Relaxed structures from a DFT study of Cu on W's site at the 1/2⟨111⟩ screw dislocation in W (Im-3m)

They can include metastable forms and reference structures, such as a clean host or a free molecule. Learned potentials proposed many of the starting structures, and made any amorphous part.

The defect in the dipole's cell (CuW692), relaxed in PBEsol with the first 510 atoms held:
693
Lattice="27.0911 -24.573 1.3645 27.0911 24.573 -1.3645 0 0 8.1959" pbc="T T T"
W 27.739 21.22 -1.048
W 14.846 12.286 -0.56
W 38.057 12.286 -0.622
W 18.725 10.058 -0.394
W 18.725 14.513 -0.394
W 34.188 14.516 -0.444
W 18.73 5.598 -0.292
W 22.596 7.825 -0.271
W 30.321 7.82 -0.297
W 26.46 10.053 -0.285
W 22.595 12.285 -0.315
W 30.324 12.285 -0.341
W 26.46 14.517 -0.285
W 22.596 16.746 -0.27
W 30.321 16.75 -0.297
W 26.457 5.587 -0.202
W 26.457 18.983 -0.201
W 30.312 21.222 -0.164
W 18.73 1.13 -0.056
W 9.648 3.382 -0.082
W 22.593 3.359 -0.137
W 26.447 1.117 -0.048
W 26.448 23.455 -0.047
W 9.663 7.834 0.073
W 18.719 -3.354 0.215
W 14.889 -1.138 0.218
W 13.558 5.616 0.33
W 13.552 10.061 0.293
W 4.501 -1.111 0.377
W 50.966 -1.122 0.412
W 36.767 14.515 0.355
W 14.84 -5.6 0.491
W 8.349 1.134 0.536
W 17.436 7.83 0.506
W 17.432 12.285 0.46
W 32.9 12.285 0.502
W 32.897 16.749 0.546
W 38.052 -10.062 0.614
W 4.494 3.365 0.618
W 21.306 10.056 0.584
W 29.036 10.053 0.603
W 25.172 12.285 0.616
W 21.306 14.514 0.584
W 29.035 14.518 0.603
W 13.577 1.143 0.677
W 17.444 3.369 0.681
W 21.307 5.595 0.679
W 29.031 5.586 0.688
W 25.172 7.822 0.658
W 25.172 16.748 0.659
W 21.307 18.976 0.68
W 29.031 18.985 0.689
W 10.966 -7.831 0.756
W 10.956 -3.378 0.835
W 25.167 3.355 0.781
W 25.166 21.217 0.783
W 21.302 1.125 0.865
W 8.365 5.604 0.854
W 7.092 -5.594 1.009
W 29.011 -3.359 1.044
W 17.446 -1.116 1.026
W 25.157 -1.118 0.955
W 25.147 -18.984 1.107
W 25.147 -5.588 1.108
W 21.292 -3.351 1.072
W 12.257 3.415 1.137
W 12.257 7.837 1.137
W 32.874 -18.973 1.198
W 21.283 -16.751 1.203
W 29.008 -16.746 1.177
W 25.144 -14.517 1.191
W 21.28 -12.286 1.248
W 29.009 -12.286 1.222
W 25.144 -10.054 1.192
W 21.283 -7.821 1.204
W 29.009 -7.825 1.177
W 49.684 -3.36 1.23
W 7.067 -1.116 1.246
W 32.879 -14.514 1.3
W 32.879 -10.059 1.301
W 17.422 -5.593 1.263
W 16.141 10.059 1.327
W 35.477 12.286 1.317
W 16.141 14.512 1.328
W 17.416 -10.056 1.35
W 13.556 -3.378 1.437
W 3.211 1.126 1.408
W 16.149 5.603 1.419
W 35.476 16.746 1.351
W 13.547 -12.287 1.528
W 36.758 -12.287 1.467
W 13.547 -7.831 1.515
W 20.017 7.828 1.501
W 23.884 10.054 1.53
W 31.611 10.053 1.461
W 20.015 12.285 1.454
W 27.748 12.285 1.518
W 23.884 14.516 1.531
W 31.611 14.518 1.461
W 20.017 16.743 1.502
W 10.935 1.141 1.594
W 7.069 3.37 1.591
W 23.882 5.591 1.617
W 27.747 7.82 1.56
W 27.747 16.75 1.561
W 23.882 18.98 1.618
W 31.605 18.983 1.552
W 40.643 -10.062 1.658
W 16.163 1.133 1.737
W 20.019 3.365 1.655
W 27.739 3.351 1.683
W 27.739 21.22 1.684
W 9.673 -5.6 1.781
W 23.876 1.121 1.778
W 27.728 -23.452 1.859
W 20.012 -1.111 1.896
W 27.729 -1.121 1.861
W 10.956 5.617 1.943
W 23.865 -21.221 1.955
W 27.721 -18.98 2.021
W 27.722 -5.591 2.021
W 23.865 -3.352 1.955
W 23.857 -16.751 2.078
W 31.587 -16.744 2.137
W 27.72 -14.516 2.108
W 23.856 -12.286 2.12
W 27.72 -10.055 2.108
W 23.857 -7.821 2.079
W 31.587 -7.828 2.138
W 19.999 -5.588 2.088
W 5.793 -3.355 2.058
W 16.145 -3.365 2.138
W 9.624 -1.138 2.056
W 38.057 12.286 2.11
W 19.993 -14.518 2.177
W 31.589 -12.286 2.185
W 19.993 -10.054 2.177
W 1.929 -1.114 2.218
W 14.85 7.834 2.201
W 14.846 12.286 2.172
W 35.463 -14.513 2.311
W 16.127 -12.286 2.321
W 35.463 -10.06 2.311
W 16.128 -7.826 2.288
W 5.783 1.13 2.329
W 52.247 1.117 2.321
W 18.725 10.058 2.338
W 18.725 14.513 2.338
W 34.188 14.516 2.288
W 14.865 3.382 2.354
W 18.73 5.598 2.44
W 30.321 7.82 2.435
W 26.46 10.053 2.447
W 22.595 12.285 2.417
W 30.324 12.285 2.391
W 26.46 14.517 2.447
W 30.321 16.75 2.435
W 39.348 -12.287 2.501
W 12.256 -10.059 2.502
W 12.257 -5.603 2.502
W 12.258 -1.144 2.499
W 26.457 5.587 2.53
W 22.596 7.825 2.461
W 22.596 16.746 2.462
W 26.457 18.983 2.531
W 9.648 3.382 2.65
W 22.593 3.359 2.595
W 30.312 21.222 2.568
W 18.73 1.13 2.676
W 26.447 1.117 2.684
W 26.448 23.455 2.685
W 22.584 -1.114 2.787
W 9.663 7.834 2.805
W 26.437 -21.217 2.856
W 8.368 -3.366 2.867
W 18.719 -3.354 2.947
W 26.438 -3.355 2.857
W 22.573 -18.986 2.95
W 30.297 -18.976 2.959
W 26.432 -16.749 2.979
W 22.568 -14.518 3.035
W 26.432 -12.285 3.023
W 22.568 -10.053 3.035
W 26.432 -7.823 2.98
W 22.573 -5.587 2.95
W 30.297 -5.596 2.959
W 14.889 -1.138 2.95
W 13.552 10.061 3.025
W 34.168 -16.743 3.132
W 30.298 -14.515 3.054
W 18.704 -12.286 3.137
W 30.298 -10.057 3.055
W 18.707 -7.823 3.093
W 4.501 -1.111 3.109
W 50.966 -1.122 3.144
W 13.558 5.616 3.062
W 36.767 14.515 3.087
W 34.172 -12.286 3.178
W 14.84 -5.6 3.223
W 17.436 7.83 3.238
W 17.432 12.285 3.192
W 32.9 12.285 3.234
W 38.052 -14.512 3.345
W 14.837 -10.058 3.283
W 38.052 -10.062 3.346
W 8.349 1.134 3.268
W 21.306 10.056 3.316
W 29.036 10.053 3.335
W 25.172 12.285 3.348
W 21.306 14.514 3.316
W 29.035 14.518 3.335
W 32.897 16.749 3.278
W 13.577 1.143 3.409
W 4.494 3.365 3.35
W 17.444 3.369 3.413
W 21.307 5.595 3.411
W 29.031 5.586 3.42
W 25.172 7.822 3.39
W 25.172 16.748 3.391
W 21.307 18.976 3.412
W 29.031 18.985 3.421
W 10.966 -7.831 3.488
W 25.167 3.355 3.513
W 25.166 21.217 3.515
W 10.956 -3.378 3.567
W 21.302 1.125 3.597
W 8.365 5.604 3.586
W 7.092 -5.594 3.741
W 25.157 -1.118 3.687
W 29.011 -21.213 3.774
W 25.147 -18.984 3.839
W 25.147 -5.588 3.84
W 21.292 -3.351 3.804
W 29.011 -3.359 3.776
W 17.446 -1.116 3.758
W 32.874 -18.973 3.93
W 21.283 -16.751 3.935
W 29.008 -16.746 3.909
W 25.144 -14.517 3.923
W 25.144 -10.054 3.924
W 21.283 -7.821 3.936
W 29.009 -7.825 3.909
W 12.257 3.415 3.869
W 12.257 7.837 3.869
W 32.879 -14.514 4.032
W 21.28 -12.286 3.98
W 29.009 -12.286 3.954
W 32.879 -10.059 4.033
W 17.422 -5.593 3.995
W 49.684 -3.36 3.962
W 7.067 -1.116 3.978
W 35.477 12.286 4.049
W 17.416 -10.056 4.082
W 3.211 1.126 4.14
W 16.141 10.059 4.059
W 16.141 14.512 4.06
W 35.476 16.746 4.083
W 36.758 -12.287 4.199
W 13.547 -7.831 4.247
W 13.556 -3.378 4.169
W 16.149 5.603 4.151
W 20.017 7.828 4.233
W 31.611 10.053 4.193
W 20.015 12.285 4.186
W 31.611 14.518 4.193
W 20.017 16.743 4.234
W 13.547 -12.287 4.26
W 10.935 1.141 4.326
W 7.069 3.37 4.323
W 23.882 5.591 4.349
W 27.747 7.82 4.292
W 23.884 10.054 4.262
W 27.748 12.285 4.25
W 23.884 14.516 4.263
W 27.747 16.75 4.293
W 31.605 18.983 4.283
W 40.643 -10.062 4.39
W 20.019 3.365 4.387
W 27.739 3.351 4.415
W 23.882 18.98 4.35
W 27.739 21.22 4.416
W 9.673 -5.6 4.513
W 16.163 1.133 4.469
W 23.876 1.121 4.51
W 27.728 -23.452 4.591
W 20.012 -1.111 4.628
W 27.729 -1.121 4.593
W 23.865 -21.221 4.687
W 23.865 -3.352 4.687
W 10.956 5.617 4.675
W 27.721 -18.98 4.753
W 23.857 -16.751 4.81
W 27.72 -14.516 4.84
W 27.72 -10.055 4.84
W 23.857 -7.821 4.811
W 19.999 -5.588 4.82
W 27.722 -5.591 4.753
W 5.793 -3.355 4.79
W 9.624 -1.138 4.788
W 38.057 12.286 4.842
W 31.587 -16.744 4.869
W 19.993 -14.518 4.909
W 23.856 -12.286 4.852
W 31.589 -12.286 4.917
W 19.993 -10.054 4.909
W 31.587 -7.828 4.87
W 16.145 -3.365 4.87
W 14.85 7.834 4.933
W 14.846 12.286 4.904
W 35.463 -14.513 5.043
W 35.463 -10.06 5.043
W 16.128 -7.827 5.02
W 1.929 -1.114 4.95
W 34.188 14.516 5.02
W 16.127 -12.286 5.053
W 5.783 1.13 5.061
W 52.247 1.117 5.053
W 14.865 3.382 5.086
W 18.725 10.058 5.07
W 22.595 12.285 5.149
W 30.324 12.285 5.123
W 18.725 14.513 5.07
W 39.348 -12.287 5.233
W 12.256 -10.059 5.234
W 12.257 -5.603 5.234
W 12.258 -1.144 5.231
W 18.73 5.598 5.172
W 22.596 7.825 5.193
W 30.321 7.82 5.167
W 26.46 10.053 5.179
W 26.46 14.517 5.179
W 22.596 16.746 5.194
W 30.321 16.75 5.167
W 22.593 3.359 5.327
W 26.457 5.587 5.262
W 26.457 18.983 5.263
W 30.312 21.222 5.3
W 18.73 1.13 5.408
W 26.447 1.117 5.416
W 9.648 3.382 5.382
W 26.448 23.455 5.417
W 22.584 -1.114 5.519
W 9.663 7.834 5.537
W 26.437 -21.217 5.588
W 8.368 -3.366 5.599
W 26.438 -3.355 5.589
W 22.573 -18.986 5.682
W 30.297 -18.976 5.691
W 26.432 -16.749 5.711
W 26.432 -7.823 5.712
W 22.573 -5.587 5.682
W 30.297 -5.596 5.691
W 18.719 -3.354 5.679
W 14.889 -1.138 5.682
W 22.568 -14.518 5.767
W 30.298 -14.515 5.786
W 26.432 -12.285 5.755
W 22.568 -10.053 5.767
W 30.298 -10.057 5.786
W 18.707 -7.823 5.825
W 4.501 -1.111 5.841
W 13.558 5.616 5.794
W 13.552 10.061 5.757
W 36.767 14.515 5.819
W 34.168 -16.743 5.864
W 18.704 -12.286 5.869
W 34.172 -12.286 5.91
W 50.966 -1.122 5.876
W 17.432 12.285 5.924
W 14.837 -10.058 6.015
W 14.84 -5.6 5.955
W 8.349 1.134 6
W 17.436 7.83 5.97
W 21.306 10.056 6.048
W 32.9 12.285 5.966
W 21.306 14.514 6.048
W 32.897 16.749 6.01
W 38.052 -14.512 6.077
W 38.052 -10.062 6.078
W 13.577 1.143 6.141
W 4.494 3.365 6.082
W 17.444 3.369 6.145
W 21.307 5.595 6.143
W 25.172 7.822 6.122
W 29.036 10.053 6.067
W 25.172 12.285 6.08
W 29.035 14.518 6.067
W 25.172 16.748 6.123
W 21.307 18.976 6.144
W 10.966 -7.831 6.22
W 25.167 3.355 6.245
W 29.031 5.586 6.152
W 29.031 18.985 6.153
W 25.166 21.217 6.247
W 10.956 -3.378 6.299
W 21.302 1.125 6.329
W 8.365 5.604 6.318
W 25.157 -1.118 6.419
W 29.011 -21.213 6.506
W 7.092 -5.594 6.473
W 21.292 -3.351 6.536
W 29.011 -3.359 6.508
W 17.446 -1.116 6.49
W 25.147 -18.984 6.571
W 29.008 -16.746 6.641
W 29.009 -7.825 6.641
W 25.147 -5.588 6.572
W 12.257 3.415 6.601
W 12.257 7.837 6.601
W 32.874 -18.973 6.662
W 21.283 -16.751 6.667
W 25.144 -14.517 6.655
W 21.28 -12.286 6.712
W 29.009 -12.286 6.686
W 25.144 -10.054 6.655
W 21.283 -7.821 6.668
W 17.422 -5.593 6.727
W 49.684 -3.36 6.693
W 7.067 -1.116 6.71
W 32.879 -14.514 6.764
W 17.416 -10.056 6.814
W 32.879 -10.059 6.765
W 16.141 10.059 6.791
W 35.477 12.286 6.781
W 16.141 14.512 6.792
W 35.476 16.746 6.815
W 36.758 -12.287 6.931
W 13.556 -3.378 6.901
W 3.211 1.126 6.872
W 16.149 5.603 6.883
W 31.611 10.053 6.925
W 20.015 12.285 6.918
W 31.611 14.518 6.926
W 13.547 -12.287 6.992
W 13.547 -7.831 6.979
W 20.017 7.828 6.965
W 27.747 7.82 7.024
W 23.884 10.054 6.994
W 27.748 12.285 6.982
W 23.884 14.516 6.995
W 20.017 16.743 6.966
W 27.747 16.75 7.025
W 31.605 18.983 7.016
W 40.643 -10.062 7.122
W 10.935 1.141 7.058
W 7.069 3.37 7.055
W 20.019 3.365 7.119
W 27.739 3.351 7.147
W 23.882 5.591 7.081
W 23.882 18.98 7.082
W 9.673 -5.6 7.245
W 16.163 1.133 7.201
W 23.876 1.121 7.242
W 27.728 -23.452 7.323
W 27.729 -1.121 7.325
W 23.865 -21.221 7.419
W 23.865 -3.352 7.419
W 20.012 -1.111 7.36
W 10.956 5.617 7.407
W 27.721 -18.98 7.485
W 23.857 -16.751 7.542
W 23.857 -7.821 7.543
W 27.722 -5.591 7.485
W 5.793 -3.355 7.522
W 9.624 -1.138 7.52
W 31.587 -16.744 7.601
W 19.993 -14.518 7.641
W 27.72 -14.516 7.572
W 23.856 -12.286 7.584
W 31.589 -12.286 7.649
W 19.993 -10.054 7.641
W 27.72 -10.055 7.572
W 31.587 -7.828 7.602
W 19.999 -5.588 7.552
W 16.145 -3.365 7.602
W 1.929 -1.114 7.682
W 14.85 7.834 7.665
W 35.463 -14.513 7.775
W 16.127 -12.286 7.785
W 35.463 -10.06 7.775
W 16.128 -7.827 7.752
W 5.783 1.13 7.793
W 52.247 1.117 7.785
W 14.865 3.382 7.819
W 39.348 -12.287 7.966
W 12.256 -10.059 7.966
W 12.257 -5.603 7.966
W 12.258 -1.144 7.963
W 26.437 -21.217 8.32
W 8.368 -3.366 8.331
W 26.438 -3.355 8.321
W 22.584 -1.114 8.251
W 22.573 -18.986 8.414
W 30.297 -18.976 8.423
W 26.432 -16.749 8.443
W 26.432 -7.823 8.444
W 22.573 -5.587 8.414
W 30.297 -5.596 8.423
W 22.568 -14.518 8.499
W 30.298 -14.515 8.518
W 26.432 -12.285 8.487
W 22.568 -10.053 8.499
W 30.298 -10.057 8.519
W 34.168 -16.743 8.596
W 18.704 -12.286 8.601
W 34.172 -12.286 8.642
W 18.707 -7.823 8.557
W 14.837 -10.058 8.748
W 38.052 -14.512 8.809
W 29.011 -21.213 9.238
W 34.189 10.054 -0.437
W 30.311 3.349 -0.155
W 44.508 5.585 -0.118
W 40.646 3.336 0.064
W 34.167 -3.365 0.244
W 40.635 7.818 0.16
W 47.11 -3.366 0.276
W 38.069 -1.071 0.286
W 43.253 -1.135 0.309
W 36.769 10.054 0.364
W 47.104 1.108 0.508
W 36.758 5.594 0.455
W 38.047 -5.604 0.58
W 32.897 7.821 0.557
W 32.881 3.349 0.719
W 43.241 3.351 0.723
W 47.087 5.586 0.714
W 41.938 -7.831 0.829
W 36.726 1.144 0.776
W 29.02 1.112 0.86
W 43.215 7.818 0.919
W 41.952 -3.373 0.962
W 32.88 -1.13 0.986
W 45.82 -5.601 1.063
W 39.348 10.054 1.144
W 32.878 -5.596 1.206
W 39.342 5.589 1.167
W 17.414 -14.52 1.35
W 36.756 -3.35 1.295
W 45.818 -1.133 1.275
W 36.757 -7.829 1.44
W 41.934 1.119 1.428
W 49.675 1.113 1.413
Cu 39.275 1.214 1.399
W 35.477 7.823 1.371
W 45.807 3.347 1.555
W 35.439 3.363 1.554
W 31.604 5.587 1.564
W 40.647 -5.606 1.686
W 31.591 1.109 1.761
W 44.525 -7.83 1.865
W 35.448 -1.125 1.942
W 41.918 5.575 1.854
W 41.926 10.053 1.92
W 31.588 -3.364 1.993
W 44.532 -3.368 2.018
W 40.632 -1.094 1.951
W 38.058 7.82 2.143
W 35.461 -5.594 2.227
W 48.395 -1.128 2.218
W 44.526 1.105 2.334
W 37.997 3.365 2.303
W 34.189 10.054 2.295
W 48.38 3.349 2.427
W 34.179 5.59 2.404
W 39.347 -7.832 2.5
W 39.354 -3.389 2.498
W 30.31 3.35 2.578
W 44.507 5.587 2.612
W 34.15 1.113 2.656
W 43.237 -5.602 2.767
W 30.304 -1.127 2.784
W 40.604 3.315 2.79
W 40.636 7.82 2.889
W 34.168 -3.364 2.972
W 47.109 -3.367 3.007
W 38.039 -1.112 3.005
W 43.241 -1.135 3.027
W 18.704 -16.754 3.088
W 34.171 -7.828 3.137
W 36.768 10.056 3.096
W 47.102 1.108 3.236
W 36.756 5.599 3.193
W 38.05 -5.602 3.308
W 32.897 7.822 3.289
W 47.087 5.587 3.445
W 36.695 1.131 3.501
W 32.879 3.351 3.454
W 43.233 3.355 3.458
W 41.939 -7.833 3.561
W 29.02 1.113 3.591
W 41.951 -3.371 3.686
W 32.876 -1.131 3.719
W 43.214 7.817 3.651
W 45.82 -5.601 3.794
W 32.878 -5.597 3.938
W 39.345 5.583 3.897
W 39.348 10.054 3.875
W 36.747 -3.37 4.031
W 45.823 -1.135 4.004
W 17.414 -14.52 4.081
W 49.674 1.113 4.145
W 39.277 1.159 4.099
W 35.477 7.824 4.103
W 36.756 -7.83 4.172
W 41.985 1.117 4.187
W 45.807 3.349 4.284
W 35.448 3.36 4.288
W 31.604 5.587 4.296
W 40.649 -5.611 4.42
W 31.591 1.109 4.496
W 44.525 -7.831 4.597
W 41.922 5.579 4.577
W 31.589 -3.364 4.725
W 44.534 -3.371 4.748
W 35.446 -1.136 4.679
W 40.67 -1.14 4.673
W 41.926 10.053 4.652
W 48.393 -1.128 4.95
W 38.058 7.823 4.875
W 35.462 -5.596 4.96
W 38.032 3.364 5.029
W 34.189 10.054 5.027
W 44.545 1.104 5.062
W 34.18 5.592 5.137
W 39.347 -7.834 5.232
W 39.352 -3.401 5.228
W 48.382 3.349 5.158
W 30.311 3.349 5.31
W 44.51 5.587 5.344
W 34.166 1.11 5.39
W 43.237 -5.604 5.499
W 30.303 -1.128 5.516
W 40.655 3.354 5.541
W 40.637 7.819 5.621
W 34.169 -3.366 5.709
W 47.11 -3.367 5.739
W 38.038 -1.14 5.731
W 18.704 -16.752 5.82
W 43.269 -1.149 5.76
W 36.769 10.055 5.829
W 34.171 -7.828 5.868
W 36.765 5.585 5.925
W 38.049 -5.607 6.041
W 47.104 1.108 5.969
W 32.897 7.822 6.021
W 36.732 1.126 6.24
W 32.884 3.349 6.185
W 43.243 3.354 6.189
W 47.088 5.587 6.177
W 41.939 -7.833 6.293
W 29.021 1.112 6.324
W 41.958 -3.385 6.421
W 43.215 7.818 6.383
W 45.82 -5.601 6.527
W 32.879 -1.131 6.452
W 39.348 5.587 6.631
W 39.348 10.054 6.608
W 32.878 -5.597 6.67
W 45.824 -1.134 6.74
W 17.414 -14.52 6.814
W 36.752 -3.364 6.771
W 35.477 7.823 6.834
W 36.755 -7.831 6.904
W 39.327 1.109 6.881
W 42.008 1.106 6.912
W 49.675 1.113 6.877
W 45.814 3.349 7.017
W 35.457 3.36 7.017
W 31.604 5.586 7.028
W 40.646 -5.608 7.153
W 31.592 1.108 7.227
W 44.525 -7.831 7.329
W 41.929 5.592 7.316
W 40.692 -1.183 7.388
W 35.463 -1.129 7.412
W 41.927 10.054 7.384
W 31.589 -3.365 7.457
W 44.535 -3.372 7.484
W 38.058 7.822 7.606
W 35.463 -5.593 7.692
W 48.394 -1.128 7.682
W 44.542 1.106 7.799
W 38.042 3.351 7.779
W 48.382 3.349 7.891
W 34.18 5.591 7.867
W 39.346 -7.833 7.964
W 39.343 -3.396 7.959
W 34.163 1.111 8.117
W 43.237 -5.602 8.234
W 30.302 -1.127 8.248
W 18.704 -16.753 8.552
W 34.17 -7.828 8.601
